Relaxed crystal structures

WMo2O6 (P42/mnm), relaxed in r2SCAN+U+rVV10:
{"group": "P4_2/mnm", "cell": {"a": 4.761, "c": 9.355}, "sites": [["W", "2a", 0, 0, 0], ["Mo", "4e", 0, 0, 0.3357], ["O", "4f", 0.2876, 0.2876, 0], ["O", "8j", 0.3103, 0.3103, 0.3476]]}

Fe2WO6 (P42/mnm), relaxed in r2SCAN+U+rVV10:
{"group": "P4_2/mnm", "cell": {"a": 4.617, "c": 8.989}, "sites": [["W", "2a", 0, 0, 0], ["Fe", "4e", 0, 0, 0.3345], ["O", "4f", 0.2945, 0.2945, 0], ["O", "8j", 0.3047, 0.3047, 0.3411]]}

ScWO4 (P2/c), relaxed in r2SCAN+U+rVV10:
{"group": "P2/c", "cell": {"a": 4.858, "b": 5.6, "c": 5.009, "beta": 93.92}, "sites": [["Sc", "2e", 0, 0.1922, 0.25], ["W", "2f", 0.5, 0.6816, 0.25], ["O", "4g", 0.2325, 0.1035, 0.6059], ["O", "4g", 0.2766, 0.4034, 0.0463]]}
